Relaxed structures: Pm-3m YMg(100) on Fm-3m Cu(100)

4 cells of YMg(100) on 9 of Cu(100), with [001] along [011]; the film is strained by −0.4% and −0.4% in the plane and +0.6% along its normal. The learned potential PET-MAD placed the film on the substrate, for up to three pairs of terminations. DFT then relaxed up to 6 Å on each side of the interface, with the rest of the substrate held and the rest of the film rigid, and the same atoms of each slab alone.

The interface (63 Cu, 16 Mg and 16 Y atoms), relaxed in r2SCAN+rVV10:
95
Lattice="7.5718 0 0 0 7.5718 0 0 0 40.32" pbc="T T F"
Cu 0 2.523 7.081
Cu 2.524 2.523 7.081
Cu 5.048 2.523 7.081
Cu 0 5.047 7.081
Cu 2.524 5.047 7.081
Cu 5.048 5.047 7.081
Cu 0 7.57 7.081
Cu 2.524 7.57 7.081
Cu 5.048 7.57 7.081
Cu 1.261 1.261 8.799
Cu 3.785 1.261 8.799
Cu 6.309 1.261 8.799
Cu 1.261 3.784 8.799
Cu 3.785 3.784 8.799
Cu 6.309 3.784 8.799
Cu 1.261 6.308 8.799
Cu 3.785 6.308 8.799
Cu 6.309 6.308 8.799
Cu 0.001 0.001 10.577
Cu 2.525 0.001 10.577
Cu 5.048 0.001 10.577
Cu 0.001 2.525 10.577
Cu 2.525 2.525 10.577
Cu 5.048 2.525 10.577
Cu 0.001 5.049 10.577
Cu 2.525 5.049 10.577
Cu 5.048 5.049 10.577
Cu 1.262 1.262 12.331
Cu 3.786 1.262 12.331
Cu 6.31 1.262 12.331
Cu 1.262 3.786 12.331
Cu 3.786 3.786 12.331
Cu 6.31 3.786 12.331
Cu 1.262 6.31 12.331
Cu 3.786 6.31 12.331
Cu 6.31 6.31 12.331
Cu 2.518 2.559 14.114
Cu 5.087 2.561 14.127
Cu 7.556 2.564 14.133
Cu 2.517 5.029 14.122
Cu 5.089 5.029 14.131
Cu 7.555 5.026 14.138
Cu 2.516 7.566 14.1
Cu 5.084 7.569 14.112
Cu 7.557 7.568 14.122
Cu 1.233 1.306 15.813
Cu 3.821 1.298 15.762
Cu 3.827 6.279 15.799
Cu 6.33 1.317 15.921
Cu 3.839 3.8 15.921
Cu 1.226 6.27 15.851
Cu 1.226 3.8 15.979
Cu 6.33 6.271 15.961
Cu 6.34 3.809 16.13
Cu 2.546 0.015 17.346
Cu 4.99 0.03 17.524
Cu 0.066 0.031 17.61
Cu 2.563 2.459 17.55
Cu 2.563 5.117 17.609
Cu 4.983 2.453 17.769
Cu 0.094 2.453 17.901
Cu 4.984 5.145 17.86
Cu 0.099 5.152 18.024
Y 2.277 7.401 19.918
Y 2.267 3.663 19.964
Y 6.128 3.659 20.016
Y 6.13 7.389 19.958
Mg 0.442 1.732 21.915
Mg 4.197 1.735 21.91
Mg 0.443 5.556 21.923
Mg 4.195 5.554 21.913
Y 2.325 3.647 23.801
Y 6.109 3.648 23.794
Y 2.324 7.433 23.818
Y 6.109 7.435 23.802
Mg 0.431 1.755 25.679
Mg 4.217 1.755 25.679
Mg 0.431 5.541 25.679
Mg 4.217 5.541 25.679
Y 2.324 3.648 27.592
Y 6.11 3.648 27.592
Y 2.324 7.434 27.592
Y 6.11 7.434 27.592
Mg 0.433 1.755 29.477
Mg 4.219 1.755 29.477
Mg 0.433 5.541 29.477
Mg 4.219 5.541 29.477
Y 2.322 3.648 31.398
Y 6.108 3.648 31.398
Y 2.322 7.434 31.398
Y 6.108 7.434 31.398
Mg 0.431 1.755 33.353
Mg 4.217 1.755 33.353
Mg 0.431 5.541 33.353
Mg 4.217 5.541 33.353

The strained slab of Pm-3m YMg(100) alone (16 Mg and 16 Y atoms), relaxed in r2SCAN+rVV10:
32
Lattice="7.5718 0 0 0 7.5718 0 0 0 26.88" pbc="T T F"
Y 2.38 3.691 6.779
Y 6.165 3.691 6.779
Y 2.38 7.477 6.779
Y 6.165 7.477 6.779
Mg 0.489 1.799 8.617
Mg 4.275 1.799 8.617
Mg 0.489 5.585 8.617
Mg 4.275 5.585 8.617
Y 2.378 3.691 10.525
Y 6.164 3.691 10.525
Y 2.378 7.477 10.525
Y 6.164 7.477 10.525
Mg 0.489 1.796 12.427
Mg 4.275 1.796 12.427
Mg 0.489 5.582 12.427
Mg 4.275 5.582 12.427
Y 2.382 3.689 14.34
Y 6.168 3.689 14.34
Y 2.382 7.474 14.34
Y 6.168 7.474 14.34
Mg 0.491 1.795 16.225
Mg 4.276 1.795 16.225
Mg 0.491 5.581 16.225
Mg 4.276 5.581 16.225
Y 2.38 3.688 18.145
Y 6.166 3.688 18.145
Y 2.38 7.474 18.145
Y 6.166 7.474 18.145
Mg 0.489 1.795 20.101
Mg 4.275 1.795 20.101
Mg 0.489 5.581 20.101
Mg 4.275 5.581 20.101

The interface (63 Cu, 16 Mg and 16 Y atoms), relaxed in r2SCAN+rVV10:
95
Lattice="7.5718 0 0 0 7.5718 0 0 0 38.4" pbc="T T F"
Cu 0 2.523 6.501
Cu 2.524 2.523 6.501
Cu 5.048 2.523 6.501
Cu 0 5.047 6.501
Cu 2.524 5.047 6.501
Cu 5.048 5.047 6.501
Cu 0 7.57 6.501
Cu 2.524 7.57 6.501
Cu 5.048 7.57 6.501
Cu 1.261 1.261 8.219
Cu 3.785 1.261 8.219
Cu 6.309 1.261 8.219
Cu 1.261 3.784 8.219
Cu 3.785 3.784 8.219
Cu 6.309 3.784 8.219
Cu 1.261 6.308 8.219
Cu 3.785 6.308 8.219
Cu 6.309 6.308 8.219
Cu 0.001 0.001 9.997
Cu 2.525 0.001 9.997
Cu 5.048 0.001 9.997
Cu 0.001 2.525 9.997
Cu 2.525 2.525 9.997
Cu 5.048 2.525 9.997
Cu 0.001 5.049 9.997
Cu 2.525 5.049 9.997
Cu 5.048 5.049 9.997
Cu 1.262 1.262 11.751
Cu 3.786 1.262 11.751
Cu 6.31 1.262 11.751
Cu 1.262 3.786 11.751
Cu 3.786 3.786 11.751
Cu 6.31 3.786 11.751
Cu 1.262 6.31 11.751
Cu 3.786 6.31 11.751
Cu 6.31 6.31 11.751
Cu 0.017 0.016 13.519
Cu 2.524 0.008 13.538
Cu 5.032 0.016 13.519
Cu 0.009 2.524 13.538
Cu 2.524 2.524 13.537
Cu 5.04 2.524 13.538
Cu 0.017 5.032 13.519
Cu 2.524 5.04 13.538
Cu 5.032 5.031 13.519
Cu 6.311 6.309 15.203
Cu 1.274 1.274 15.35
Cu 3.775 1.273 15.349
Cu 6.311 1.261 15.284
Cu 3.775 3.774 15.349
Cu 6.312 3.787 15.284
Cu 1.262 6.31 15.285
Cu 3.787 6.309 15.284
Cu 1.275 3.774 15.35
Cu 5.107 5.104 17.026
Cu 7.517 5.105 17.028
Cu 5.105 7.513 17.025
Cu 7.515 7.515 17.027
Cu 5.104 2.523 17.09
Cu 7.519 2.524 17.093
Cu 2.526 5.102 17.093
Cu 2.525 7.517 17.091
Cu 2.526 2.524 17.217
Mg 1.036 1.03 18.969
Mg 4.021 1.03 18.968
Mg 1.036 4.015 18.97
Mg 4.021 4.015 18.969
Y 6.315 6.308 19.834
Y 6.315 2.522 20.602
Y 2.53 6.309 20.601
Y 2.53 2.522 21.195
Mg 0.45 0.442 22.434
Mg 4.61 0.442 22.435
Mg 0.45 4.602 22.434
Mg 4.609 4.602 22.435
Y 2.53 2.522 24.432
Y 6.316 2.522 24.432
Y 2.53 6.308 24.432
Y 6.316 6.308 24.432
Mg 0.637 0.629 26.345
Mg 4.423 0.629 26.345
Mg 0.637 4.415 26.345
Mg 4.423 4.415 26.345
Y 2.526 2.525 28.247
Y 6.312 2.525 28.247
Y 2.526 6.311 28.247
Y 6.312 6.311 28.247
Mg 0.636 0.632 30.154
Mg 4.422 0.632 30.154
Mg 0.636 4.418 30.154
Mg 4.422 4.418 30.154
Y 2.527 2.524 31.994
Y 6.313 2.524 31.994
Y 2.527 6.31 31.994
Y 6.313 6.31 31.994

The strained slab of Pm-3m YMg(100) alone (16 Mg and 16 Y atoms), relaxed in r2SCAN+rVV10:
32
Lattice="7.5718 0 0 0 7.5718 0 0 0 26.88" pbc="T T F"
Mg 0.644 0.62 6.718
Mg 4.427 0.613 6.704
Mg 0.652 4.413 6.704
Mg 4.42 4.419 6.719
Y 2.537 2.515 8.728
Y 6.321 2.517 8.724
Y 2.535 6.303 8.732
Y 6.322 6.301 8.728
Mg 0.641 0.626 10.658
Mg 4.431 0.625 10.657
Mg 0.642 4.407 10.656
Mg 4.43 4.408 10.658
Y 2.536 2.517 12.541
Y 6.322 2.517 12.541
Y 2.536 6.302 12.541
Y 6.322 6.302 12.541
Mg 0.643 0.624 14.454
Mg 4.429 0.624 14.454
Mg 0.643 4.41 14.454
Mg 4.429 4.41 14.454
Y 2.532 2.519 16.356
Y 6.318 2.519 16.356
Y 2.532 6.305 16.356
Y 6.318 6.305 16.356
Mg 0.643 0.626 18.263
Mg 4.428 0.626 18.263
Mg 0.643 4.412 18.263
Mg 4.428 4.412 18.263
Y 2.533 2.519 20.102
Y 6.319 2.519 20.102
Y 2.533 6.304 20.102
Y 6.319 6.304 20.102
